Relaxed structures from a DFT study of these cases:
- an In vacancy with added H near the interface of amorphous Al2O3 on amorphous In3GaZn2O8
- an In vacancy near the interface of amorphous Al2O3 on amorphous In3GaZn2O8

They can include metastable forms and reference structures, such as a clean host or a free molecule. Learned potentials proposed many of the starting structures, and made any amorphous part.

A periodic cell (Al52Ga10HIn29O158Zn20, charge +1, net moment 1 μB), relaxed in r2SCAN:
270
Lattice="11 0 0 0 11 0 0 0 26.1985" pbc="T T T"
O 0.323 10.079 0.212
O 7.531 9.488 0.252
In 8.226 3.537 0.398
O 5.525 7.164 0.605
In 2.542 3.761 0.653
Zn 6.936 0.257 0.821
Zn 3.584 0.359 0.778
O 9.211 5.205 0.998
Ga 5.716 5.28 1.054
In 3.458 7.473 1.114
In 9.393 9.135 1.083
O 5.96 3.21 1.158
O 1.311 7.748 1.165
O 3.84 5.233 1.427
In 0.082 6.04 1.418
Zn 0.038 2.422 1.639
O 9.166 2.26 1.704
O 3.264 9.696 1.745
O 3.283 2.053 1.917
Zn 1.327 9.745 1.965
O 1.022 3.991 2.274
O 5.848 0.143 2.436
O 9.45 7.51 2.399
O 0.852 0.8 2.585
O 8.849 10.553 2.568
Zn 8.447 5.762 2.702
In 5.318 2.147 2.809
O 6.516 5.657 2.759
O 3.948 7.286 3.172
Zn 4.116 5.215 3.427
Ga 2.332 1.556 3.476
Zn 8.862 2.778 3.518
Ga 10.3 0.108 3.553
O 0.578 6.527 3.614
O 0.238 9.459 3.635
In 4.286 9.492 3.57
O 7.158 2.017 3.946
O 9.437 4.551 4.011
Ga 10.21 7.755 4.102
In 7.259 10.742 4.138
O 4.704 3.558 4.225
O 6.155 8.964 4.218
O 3.571 0.414 4.284
In 0.647 4.454 4.327
Zn 2.318 7.146 4.292
O 10.05 1.574 4.597
In 6.403 6.923 4.568
O 2.647 5.313 4.833
O 1.779 2.603 4.888
O 8.543 7.172 4.995
O 2.948 8.752 5.21
Zn 1.181 9.521 5.375
O 8.902 10.236 5.508
In 6.319 2.93 5.635
O 6.847 5.046 5.709
O 10.863 8.122 5.89
O 6.367 0.54 5.988
In 8.958 5.07 6.044
Zn 4.315 0.543 6.066
In 3.171 3.91 6.185
O 0.1 4.869 6.328
O 5.135 6.963 6.25
In 9.135 1.119 6.448
Zn 1.199 1.594 6.502
O 4.541 2.406 6.649
O 8.137 3.031 6.779
In 8.904 8.479 6.782
O 1.288 10.672 6.869
Zn 0.404 6.604 7.071
In 3.885 8.309 7.105
Zn 5.84 5.537 7.335
O 10.644 1.904 7.541
O 9.372 6.506 7.64
O 4.31 10.345 7.649
O 2.132 2.856 7.718
O 1.793 7.806 7.888
O 7.18 8.824 7.872
In 6.418 10.833 8.01
O 4.171 4.751 8.076
Ga 0.983 9.522 8.238
O 8.341 0.616 8.356
In 3.992 2.624 8.738
O 10.204 9.255 8.792
In 7.768 2.836 8.864
O 5.95 1.774 8.953
In 0.396 3.055 9.042
O 6.781 5.011 9.017
Zn 8.678 5.645 9.21
O 4.432 8.003 9.176
O 9.461 3.898 9.664
In 6.547 8.162 9.727
Zn 2.278 7.505 9.825
O 1.862 9.697 9.878
In 4.002 10.096 9.937
In 9.303 0.107 10.095
O 3.337 1.119 10.072
In 4.755 5.352 10.079
O 6.124 10.168 10.229
O 8.478 7.268 10.349
Ga 10.154 8.104 10.305
O 10.852 1.414 10.41
O 1.864 3.659 10.377
Zn 1.519 0.522 10.633
O 0.474 6.915 10.589
O 4.67 3.36 10.748
O 7.978 1.708 10.858
Zn 5.987 1.765 10.951
O 3.136 6.284 10.973
O 6.016 6.757 11.298
O 9.897 9.582 11.486
Ga 3.056 2.73 11.579
In 9.33 2.932 11.792
In 1.469 5.287 11.759
H 5.294 7.078 11.886
Zn 7.934 6.365 12.03
O 3.851 9.661 12.084
O 2.125 1.268 12.353
O 10.901 4.006 12.414
O 8.023 4.56 12.53
O 5.342 1.41 12.731
O 2.872 4.033 12.887
Zn 5.247 10.537 12.955
O 10.018 1.388 13.292
O 8.438 7.841 13.253
Ga 9.886 9.088 13.261
O 4.417 6.8 13.364
In 2.393 9.55 13.491
Ga 0.841 1.467 13.609
O 0.591 8.403 13.684
O 0.951 5.713 13.986
O 3.58 7.591 14.007
Al 0.023 4.254 14.132
Zn 4.02 4.826 14.077
Ga 5.904 2.26 14.222
Al 7.646 4.308 14.234
O 5.78 4.088 14.261
O 7.726 2.501 14.482
O 6.226 10.236 14.581
O 1.264 10.939 14.56
In 7.165 8.382 14.733
O 0.903 2.882 14.77
O 9.362 9.929 14.834
O 9.467 4.563 14.943
Al 0.707 7.122 14.921
In 9.15 1.125 15.202
O 7.344 5.836 15.32
O 2.999 9.312 15.589
O 5.218 1.561 15.841
O 10.138 7.288 15.783
O 4.021 5.779 15.911
Al 9.015 5.931 15.993
Al 3.607 7.631 16.003
O 5.591 7.667 15.967
Al 6.078 0.02 16.194
O 1.891 6.891 16.183
Al 1.807 10.493 16.234
Al 9.742 8.99 16.329
O 2.955 3.503 16.368
Al 5.77 5.811 16.355
Al 1.235 2.642 16.535
O 7.745 0.398 16.699
O 10.369 2.037 16.712
Al 2.358 5.173 16.67
O 8.059 8.507 16.695
O 2.043 1.107 16.854
Al 4.499 2.846 16.93
O 0.277 9.698 16.926
O 0.587 4.322 17.038
O 5.741 4.145 17.166
Al 9.766 3.536 17.448
O 5.451 9.837 17.356
O 8.86 5.109 17.525
Al 6.499 8.259 17.535
O 8.017 2.842 17.849
O 3.82 7.771 17.884
O 6.588 6.39 17.955
Al 7.234 4.41 18.125
O 2.576 10.227 18.169
Al 7.873 1.17 18.308
O 4.212 1.987 18.423
O 2.508 5.325 18.431
Al 4.083 9.425 18.395
Al 2.523 1.118 18.692
Al 0.815 9.617 18.67
O 1.404 2.572 18.763
Al 2.677 6.962 18.981
Al 1.082 4.38 19.081
O 6.448 0.563 19.166
O 10.173 3.481 19.218
O 1.298 8.001 19.166
O 9.306 0.846 19.318
O 6.767 8.535 19.269
O 10.122 9.093 19.26
O 10.997 5.757 19.44
O 0.788 0.209 19.54
Al 10.864 1.833 19.525
Al 7.171 6.792 19.702
O 7.467 4.749 19.868
Al 10.628 7.443 19.917
Al 5.059 1.54 19.961
Al 9.402 5.042 19.979
O 8.885 6.816 20.031
O 4.497 9.371 20.16
Al 6.346 9.995 20.328
Al 9.439 10.344 20.265
O 3.33 0.88 20.378
O 3.4 6.79 20.567
O 1.804 4.318 20.89
O 5.89 6.395 20.879
O 5.882 2.843 20.956
O 7.941 10.217 21.088
O 0.414 1.907 21.258
Al 6.083 4.642 21.337
Al 4.795 7.769 21.336
O 5.534 0.38 21.393
Al 0.924 0.197 21.466
O 2.043 9.833 21.541
Al 3.757 10.498 21.498
O 0.114 7.439 21.627
O 9.801 4.651 21.651
Al 2.901 5.501 21.656
O 10.383 10.409 21.731
O 6.136 8.801 21.979
Al 1.329 3.105 22.087
O 4.32 4.575 22.207
Al 6.469 1.693 22.31
Al 1.662 8.168 22.403
Al 0.071 5.771 22.548
O 3.582 8.297 22.595
O 8.131 2.295 22.691
Al 7.52 9.585 22.684
O 7.141 4.86 22.831
O 1.849 6.314 22.813
O 2.722 2.415 22.997
Al 8.771 4.089 22.982
O 0.606 4.055 23.337
O 3.942 10.926 23.304
O 0.975 0.425 23.427
Al 10.415 10.014 23.438
Al 4.095 3.403 23.521
O 8.945 8.911 23.488
O 6.988 0.096 23.576
O 5.544 2.396 23.688
O 9.784 5.898 23.792
Al 2.606 0.867 23.885
O 0.707 8.816 23.866
O 4.961 6.45 24.04
Al 6.503 5.772 24.236
Al 4.097 7.915 24.224
Al 8.502 1.51 24.27
Al 9.202 7.389 24.441
Al 5.37 10.812 24.365
O 9.795 0.332 24.574
O 9.303 3.361 24.601
O 7.502 7.124 24.848
O 5.341 9.105 24.824
Al 0.031 3.86 24.973
O 3.962 3.396 25.301
Al 0.489 0.618 25.377
O 2.772 8.05 25.354
O 2.308 0.626 25.561
Al 5.645 2.599 25.6
O 6.54 4.61 25.571
Al 0.978 8.417 25.634
O 7.419 1.797 25.66
O 5.148 0.777 25.84
O 10.224 7.782 25.813
Al 6.506 8.225 25.838
O 0.42 2.342 25.869
O 0.986 4.967 25.968

A periodic cell (Al52Ga10HIn29O158Zn20), relaxed in r2SCAN:
270
Lattice="11 0 0 0 11 0 0 0 26.1985" pbc="T T T"
O 0.329 10.079 0.211
O 7.533 9.478 0.257
In 8.234 3.525 0.385
O 5.534 7.157 0.615
In 2.541 3.752 0.655
Zn 6.933 0.246 0.824
Zn 3.58 0.356 0.779
O 9.216 5.196 0.989
Ga 5.718 5.269 1.053
In 3.463 7.469 1.111
In 9.398 9.137 1.089
O 5.954 3.196 1.158
O 1.317 7.744 1.162
O 3.842 5.225 1.427
In 0.084 6.037 1.41
Zn 0.038 2.396 1.644
O 9.164 2.254 1.702
O 3.267 9.693 1.747
O 3.282 2.045 1.923
Zn 1.329 9.752 1.966
O 1.023 3.971 2.271
O 5.851 0.134 2.44
O 9.454 7.501 2.393
O 0.852 0.787 2.607
O 8.855 10.549 2.574
Zn 8.455 5.748 2.696
In 5.316 2.139 2.816
O 6.524 5.647 2.754
O 3.957 7.284 3.164
Zn 4.131 5.215 3.43
Ga 2.335 1.548 3.488
Zn 8.865 2.774 3.516
Ga 10.293 0.087 3.594
O 0.586 6.516 3.599
O 0.244 9.445 3.632
In 4.296 9.489 3.569
O 7.161 2.013 3.942
O 9.446 4.547 4.005
Ga 10.22 7.742 4.094
In 7.266 10.744 4.147
O 4.717 3.557 4.227
O 6.164 8.962 4.227
O 3.592 0.417 4.286
In 0.658 4.443 4.32
Zn 2.324 7.14 4.281
O 10.059 1.587 4.599
In 6.424 6.918 4.564
O 2.655 5.309 4.826
O 1.795 2.602 4.899
O 8.557 7.176 4.989
O 2.951 8.746 5.197
Zn 1.192 9.518 5.376
O 8.944 10.253 5.485
In 6.331 2.926 5.639
O 6.87 5.042 5.697
O 10.879 8.115 5.878
O 6.388 0.546 5.997
In 8.976 5.061 6.045
Zn 4.331 0.539 6.077
In 3.184 3.924 6.198
O 5.12 6.917 6.213
O 0.118 4.878 6.311
In 9.164 1.131 6.463
Zn 1.214 1.618 6.532
O 4.549 2.408 6.653
O 8.149 3.031 6.776
In 8.933 8.486 6.777
O 1.267 10.688 6.858
Zn 0.419 6.605 7.073
In 3.898 8.276 7.088
Zn 5.868 5.533 7.335
O 10.654 1.965 7.548
O 9.398 6.506 7.628
O 4.337 10.299 7.612
O 2.146 2.882 7.739
O 7.193 8.809 7.831
O 1.8 7.817 7.879
In 6.439 10.827 8.019
O 4.182 4.766 8.075
Ga 0.993 9.542 8.239
O 8.365 0.611 8.357
In 4.01 2.634 8.754
O 10.212 9.265 8.774
In 7.779 2.859 8.869
O 5.972 1.786 8.959
O 6.819 4.997 8.983
In 0.423 3.075 9.086
O 4.477 7.936 9.139
Zn 8.705 5.643 9.2
O 9.481 3.904 9.68
In 6.575 8.134 9.698
Zn 2.227 7.55 9.841
O 1.867 9.683 9.876
In 4.023 10.05 9.912
O 3.39 1.05 9.963
In 9.333 0.138 10.11
In 4.681 5.434 10.069
O 6.145 10.139 10.173
O 8.488 7.269 10.324
Ga 10.138 8.139 10.301
O 10.923 1.395 10.395
O 1.876 3.792 10.385
Zn 1.631 0.571 10.647
O 0.435 6.931 10.581
O 4.651 3.41 10.743
O 7.992 1.722 10.85
Zn 5.972 1.764 10.944
O 3.113 6.397 11.024
O 6.041 6.712 11.254
O 9.855 9.586 11.491
Ga 3.048 2.955 11.654
In 9.324 2.946 11.814
In 1.428 5.4 11.82
Zn 7.955 6.364 12.008
H 5.415 7.042 11.967
O 3.808 9.735 12.05
O 2.179 1.46 12.315
O 10.925 3.987 12.414
O 8.052 4.573 12.55
O 5.383 1.404 12.721
O 2.936 4.268 12.926
Zn 5.199 10.544 12.985
O 10.048 1.415 13.273
O 8.404 7.824 13.274
Ga 9.838 9.075 13.273
O 5.024 7.09 13.522
In 2.462 9.369 13.531
Ga 0.879 1.482 13.576
O 0.565 8.389 13.69
Zn 4.225 5.177 13.904
O 0.837 5.737 13.964
Al 10.983 4.245 14.14
O 3.772 7.634 14.073
Ga 5.894 2.275 14.215
O 5.796 4.095 14.225
Al 7.642 4.308 14.249
O 7.727 2.497 14.473
O 1.353 10.934 14.458
In 6.828 8.133 14.566
O 6.172 10.146 14.577
O 0.901 2.889 14.767
O 9.428 9.998 14.811
Al 0.675 7.12 14.943
O 9.437 4.569 14.98
In 9.157 1.125 15.18
O 7.299 5.833 15.352
O 2.924 9.282 15.659
O 5.23 1.539 15.826
O 10.126 7.294 15.808
O 4.032 5.737 15.913
Al 8.973 5.968 16.019
Al 3.617 7.612 15.985
O 1.899 6.84 16.147
O 5.539 7.634 16.129
Al 1.732 10.492 16.17
Al 6.087 10.974 16.163
Al 9.671 9.003 16.274
O 2.938 3.456 16.413
Al 5.739 5.793 16.442
Al 1.226 2.63 16.532
Al 2.397 5.143 16.648
O 8.006 8.476 16.588
O 7.743 0.384 16.689
O 10.356 2.034 16.702
O 1.994 1.073 16.849
Al 4.496 2.813 16.924
O 0.226 9.707 16.91
O 0.573 4.3 17.058
O 5.73 4.115 17.206
Al 9.764 3.54 17.435
O 5.446 9.85 17.379
O 8.858 5.113 17.546
Al 6.528 8.28 17.531
O 8.016 2.84 17.843
O 3.768 7.762 17.899
O 6.609 6.347 18.008
Al 7.236 4.404 18.151
O 2.556 10.229 18.224
Al 7.867 1.166 18.29
O 4.203 1.939 18.411
O 2.5 5.311 18.421
Al 4.059 9.411 18.38
Al 0.789 9.608 18.648
Al 2.512 1.09 18.683
O 1.396 2.545 18.776
Al 2.641 6.949 18.976
Al 1.072 4.363 19.054
O 6.455 0.565 19.18
O 10.166 3.469 19.218
O 1.265 7.991 19.159
O 9.29 0.846 19.319
O 6.79 8.534 19.269
O 10.098 9.08 19.266
Al 10.852 1.823 19.528
O 10.998 5.742 19.458
O 0.745 0.185 19.557
Al 7.174 6.79 19.715
O 7.473 4.714 19.903
Al 10.618 7.434 19.919
Al 5.046 1.525 19.954
Al 9.403 5.023 19.987
O 8.883 6.796 20.057
O 4.502 9.362 20.158
Al 6.349 9.995 20.316
Al 9.439 10.344 20.264
O 3.314 0.878 20.393
O 3.383 6.784 20.562
O 1.808 4.303 20.887
O 5.884 6.388 20.882
O 5.859 2.832 20.957
O 7.939 10.214 21.092
O 0.404 1.894 21.267
Al 6.086 4.633 21.332
Al 4.785 7.768 21.316
O 5.526 0.368 21.397
Al 0.916 0.181 21.456
Al 3.753 10.49 21.492
Al 2.898 5.49 21.649
O 0.113 7.428 21.632
O 2.042 9.822 21.554
O 9.8 4.634 21.664
O 10.375 10.398 21.74
O 6.136 8.785 21.981
Al 1.332 3.092 22.081
O 4.319 4.573 22.213
Al 6.453 1.686 22.299
Al 1.661 8.153 22.401
Al 0.074 5.757 22.55
O 3.585 8.276 22.595
O 8.119 2.272 22.685
Al 7.52 9.569 22.678
O 7.14 4.843 22.835
O 1.851 6.3 22.814
O 2.724 2.401 22.997
Al 8.76 4.05 22.972
O 0.617 4.04 23.338
O 3.94 10.908 23.308
O 0.969 0.412 23.44
Al 10.415 10 23.441
Al 4.093 3.395 23.52
O 8.943 8.897 23.491
O 6.993 0.081 23.586
O 5.541 2.383 23.689
O 9.812 5.893 23.813
Al 2.605 0.854 23.883
O 0.707 8.803 23.869
O 4.961 6.431 24.072
Al 6.508 5.758 24.239
Al 4.101 7.9 24.221
Al 8.475 1.467 24.261
Al 9.211 7.379 24.445
Al 5.369 10.796 24.365
O 9.786 0.315 24.577
O 9.298 3.349 24.592
O 5.346 9.091 24.824
O 7.51 7.109 24.852
Al 0.025 3.859 24.968
O 3.963 3.387 25.302
Al 0.486 0.617 25.367
O 2.778 8.05 25.354
O 2.308 0.633 25.563
Al 5.641 2.585 25.603
O 6.547 4.597 25.575
Al 0.983 8.415 25.636
O 7.414 1.783 25.66
O 5.146 0.762 25.84
O 10.226 7.783 25.821
Al 6.512 8.211 25.838
O 0.408 2.337 25.87
O 0.988 4.959 25.967

A periodic cell (Al52Ga10HIn29O158Zn20, charge -1, net moment 1 μB), relaxed in r2SCAN:
270
Lattice="11 0 0 0 11 0 0 0 26.1985" pbc="T T T"
O 7.528 9.489 0.232
O 0.319 10.077 0.201
In 8.226 3.541 0.398
In 2.549 3.778 0.644
O 5.535 7.185 0.619
Zn 6.925 0.247 0.825
Zn 3.571 0.367 0.771
O 9.194 5.211 1.033
O 5.96 3.207 1.142
Ga 5.724 5.297 1.055
In 3.457 7.488 1.108
O 1.296 7.74 1.147
In 9.376 9.113 1.088
O 3.844 5.249 1.414
In 0.072 6.037 1.434
Zn 0.04 2.452 1.624
O 9.17 2.278 1.722
O 3.253 9.704 1.749
O 3.272 2.064 1.907
Zn 1.317 9.726 1.962
O 1.016 4.025 2.269
O 5.842 0.14 2.437
O 9.429 7.515 2.432
O 0.854 0.828 2.56
O 8.832 10.541 2.568
In 5.326 2.146 2.803
O 6.498 5.668 2.774
Zn 8.433 5.757 2.751
O 3.9 7.298 3.171
Zn 4.13 5.227 3.429
Ga 10.312 0.124 3.493
Ga 2.327 1.581 3.486
Zn 8.856 2.76 3.555
O 0.55 6.547 3.634
O 0.23 9.473 3.635
In 4.25 9.487 3.605
O 7.149 1.998 3.961
O 9.419 4.538 4.048
O 4.724 3.564 4.185
Ga 10.165 7.765 4.158
O 6.13 8.949 4.216
In 7.241 10.733 4.188
O 3.545 0.422 4.291
In 0.636 4.472 4.336
Zn 2.291 7.16 4.324
O 10.023 1.516 4.606
In 6.394 6.92 4.637
O 2.658 5.325 4.827
O 1.758 2.625 4.892
O 8.514 7.164 5.046
O 2.922 8.755 5.249
Zn 1.153 9.527 5.4
In 6.306 2.937 5.648
O 8.8 10.188 5.615
O 6.82 5.054 5.757
O 10.814 8.152 5.921
O 6.308 0.529 6.009
Zn 4.291 0.574 6.085
In 8.948 5.035 6.109
In 3.114 3.997 6.267
O 0.118 4.911 6.321
O 5.111 6.975 6.32
In 9.174 1.073 6.496
Zn 1.192 1.642 6.547
O 4.501 2.474 6.622
O 8.137 2.989 6.749
In 8.832 8.456 6.93
O 1.133 10.711 6.874
Zn 0.384 6.634 7.112
In 3.845 8.302 7.201
Zn 5.835 5.574 7.434
O 10.615 2.072 7.51
O 4.264 10.358 7.631
O 9.386 6.484 7.674
O 2.128 2.899 7.756
O 1.759 7.822 7.918
In 6.416 10.773 8.035
O 7.138 8.761 8.13
O 4.145 4.815 8.174
Ga 0.905 9.515 8.234
O 8.358 0.586 8.388
In 4.038 2.636 8.729
O 6.96 4.866 8.848
O 10.144 9.23 8.818
O 5.969 1.781 8.9
In 7.822 2.804 8.875
In 0.391 3.082 9.112
Zn 8.7 5.677 9.304
O 4.294 8.089 9.303
O 9.474 3.904 9.742
O 1.752 9.719 9.867
In 3.902 10.188 9.911
O 3.188 1.176 9.964
Zn 2.278 7.661 10.006
In 6.449 8.223 10.148
In 9.273 0.092 10.18
O 6.017 10.344 10.209
In 4.401 5.34 10.267
O 10.829 1.411 10.387
O 1.827 3.847 10.398
Ga 10.144 8.111 10.37
O 8.527 7.251 10.45
O 0.487 6.944 10.623
Zn 1.461 0.481 10.693
O 4.611 3.309 10.737
O 6.22 6.186 10.772
Zn 5.971 1.57 10.894
O 7.978 1.7 10.868
O 3.066 6.477 11.309
Ga 2.973 2.773 11.536
O 9.867 9.562 11.565
In 9.27 2.954 11.867
In 1.372 5.364 11.91
O 3.69 9.812 11.984
Zn 7.887 6.354 12.109
O 2.065 1.359 12.309
O 6.387 8.426 12.35
O 10.819 4.053 12.522
O 5.411 1.145 12.659
O 8.012 4.53 12.687
Zn 5.49 10.175 12.66
O 2.875 4.079 12.842
H 3.663 7.052 13.163
O 10.021 1.399 13.297
Ga 9.921 8.94 13.321
O 8.744 7.492 13.543
In 2.485 9.431 13.533
Ga 0.839 1.432 13.618
O 0.636 8.335 13.722
O 3.459 7.568 13.959
Ga 5.914 2 14.148
O 0.95 5.629 14.124
O 5.677 3.839 14.259
Al 7.501 4.17 14.322
Al 10.96 4.213 14.258
Zn 3.847 4.416 14.34
In 6.995 8.304 14.384
O 7.715 2.381 14.499
O 1.314 10.903 14.516
O 6.297 10.253 14.581
O 0.923 2.843 14.784
O 9.43 9.911 14.831
Al 0.764 7.093 14.985
In 9.181 1.043 15.207
O 9.491 4.445 15.267
O 7.271 5.653 15.375
O 3.059 9.335 15.659
O 4.03 5.726 15.849
Al 3.647 7.607 15.826
O 5.259 1.484 15.867
O 10.251 7.234 15.904
O 5.602 7.621 15.894
Al 8.918 6.056 16.04
O 1.953 6.892 16.24
Al 1.814 10.477 16.189
Al 6.144 10.953 16.174
O 3.016 3.48 16.281
Al 9.743 8.928 16.294
Al 5.733 5.795 16.379
Al 1.244 2.603 16.546
O 8.092 8.274 16.57
O 7.81 0.32 16.735
O 10.395 2.023 16.726
Al 2.38 5.165 16.657
O 2.072 1.079 16.839
Al 4.547 2.789 16.903
O 0.285 9.697 16.904
O 0.662 4.319 17.011
Al 9.758 3.629 17.243
O 5.708 4.13 17.206
O 5.506 9.798 17.343
Al 6.534 8.226 17.436
O 8.855 5.199 17.616
O 8.021 2.872 17.745
O 3.873 7.725 17.845
O 6.552 6.377 17.955
Al 7.232 4.422 18.107
O 2.602 10.221 18.211
Al 7.891 1.21 18.267
Al 4.1 9.38 18.315
O 4.205 1.974 18.412
O 2.546 5.289 18.42
Al 0.831 9.611 18.63
Al 2.537 1.092 18.671
O 1.429 2.563 18.713
Al 2.69 6.954 18.906
Al 1.075 4.373 19.018
O 6.462 0.605 19.142
O 10.191 3.505 19.099
O 1.309 7.996 19.137
O 6.81 8.546 19.202
O 10.131 9.101 19.237
O 9.297 0.879 19.309
Al 10.855 1.857 19.432
O 0.028 5.768 19.421
O 0.775 0.212 19.497
Al 7.175 6.813 19.665
Al 5.058 1.549 19.941
O 7.448 4.731 19.861
Al 9.406 5.042 19.866
Al 10.633 7.448 19.875
O 8.889 6.815 20
O 4.518 9.374 20.117
Al 6.361 10.005 20.249
Al 9.446 10.362 20.225
O 3.315 0.901 20.388
O 3.394 6.8 20.523
O 1.806 4.312 20.859
O 5.896 6.413 20.854
O 5.866 2.848 20.954
O 7.944 10.221 21.047
O 0.413 1.918 21.196
Al 6.099 4.655 21.296
Al 4.789 7.786 21.278
Al 0.93 0.209 21.393
O 5.538 0.38 21.362
O 2.048 9.839 21.522
Al 3.768 10.503 21.458
O 9.788 4.655 21.579
Al 2.897 5.506 21.603
O 0.103 7.46 21.596
O 10.388 10.426 21.696
Al 1.321 3.106 22.047
O 6.134 8.799 21.958
O 4.318 4.597 22.191
Al 6.464 1.696 22.29
Al 1.657 8.168 22.364
Al 0.053 5.775 22.474
O 3.581 8.277 22.571
Al 7.515 9.597 22.639
O 8.127 2.305 22.676
O 7.136 4.868 22.816
O 1.833 6.308 22.765
Al 8.78 4.113 22.939
O 2.712 2.429 22.987
O 0.576 4.047 23.298
O 3.941 10.928 23.277
O 0.966 0.432 23.405
Al 10.425 10.035 23.399
Al 4.093 3.417 23.498
O 8.945 8.932 23.454
O 6.979 0.1 23.551
O 5.54 2.401 23.676
O 9.767 5.913 23.729
O 0.702 8.819 23.844
Al 2.599 0.868 23.853
O 4.949 6.439 24.088
Al 6.503 5.774 24.224
Al 4.088 7.91 24.203
Al 8.504 1.529 24.253
Al 5.364 10.812 24.343
Al 9.2 7.406 24.396
O 9.792 0.343 24.553
O 9.295 3.381 24.584
O 7.501 7.137 24.82
O 5.328 9.107 24.809
Al 0.033 3.852 24.943
O 3.964 3.405 25.286
O 2.764 8.055 25.343
Al 0.487 0.616 25.358
O 2.308 0.626 25.535
O 7.422 1.8 25.65
Al 5.641 2.594 25.587
O 6.556 4.63 25.575
Al 0.965 8.417 25.614
O 5.145 0.773 25.826
O 10.207 7.782 25.791
Al 6.5 8.228 25.816
O 0.407 2.338 25.853
O 0.969 4.959 25.955
